Computed properties of Pb2GeCl6 (R-3m)

This crystal was built from Pb2SnBr6 (R-3m; itself a constructed crystal) by replacing Sn by Ge, then replacing Br by Cl.

Method
Structure relaxed by rVV10 in our DFT code. Also run on that structure: the hybrid HSE06 (VASP). Relaxed separately: r2SCAN+rVV10 (our DFT code).

Computing times, on virtual CPUs of a shared AMD EPYC server
Method | k-points | One run
rVV10 (our DFT code) | 7×7×2 | 45 s on 1 CPU
r2SCAN+rVV10 (our DFT code) | 7×7×2 | 30 s on 1 CPU
MGGAC (VASP) | 7×7×2 | not given
DD-RSH-CAM (VASP) | 4×4×1 | not given
HSE06 (VASP) | 4×4×1 | not given
One run is the wall time to compute the 9-atom cell from scratch, at fixed geometry with those k-points, plus any analysis of its bands, orbitals and charges, which differs between methods. One run of DD-RSH-CAM (VASP) leaves out the run for its permittivity. Semilocal runs correct the energies, forces and stresses of HSE06 (VASP) for a coarse k-mesh, and a single run's time leaves them out.

A machine-learned potential finds that this structure, once disturbed, distorts and gains at least 23 meV per atom. Spin-orbit coupling is left out of the properties listed below, though the crystal holds Pb. The HSE06 k-mesh is coarse, which can put its gap about 0.05 eV off. The geometry comes from the rVV10 functional, which tends to make lattice constants too large, by up to about 3%.

Structure
The crystal is trigonal (R-3m). Its primitive cell in POSCAR format:
Pb2GeCl6
1.0
2.1153 -3.6638 0
-2.1153 -3.6638 0
0 2.4428 -16.9645
Cl Ge Pb
6 1 2
Direct
0.9223 0.9223 0.7669
0.0777 0.0777 0.2331
0.8073 0.8073 0.4221
0.1927 0.1927 0.5779
0.6927 0.6927 0.078
0.3073 0.3073 0.922
0 0 0
0.5576 0.5576 0.6725
0.4424 0.4424 0.3275

Properties
Property | Method and value
Band gap (eV) | rVV10 gives 2.27, HSE06 gives 3.27, r2SCAN+rVV10 gives 2.46
Formation energy (eV/atom) | rVV10 gives −1.198, r2SCAN+rVV10 gives −1.183
Volume per atom (Å³) | rVV10 gives 29.22, r2SCAN+rVV10 gives 28.85
Bulk modulus (GPa) | rVV10 gives 21, r2SCAN+rVV10 gives 19

In rVV10 the gap is indirect; the valence edge is mainly Cl p and Ge s; the conduction edge is mainly Ge p. The hybrid DD-RSH-CAM in the program VASP disagrees on the band gap, giving 4.12 eV.

Stability
At 0 K, rVV10 finds it unstable, with imaginary vibration at the zone centre (down to 76i cm⁻¹).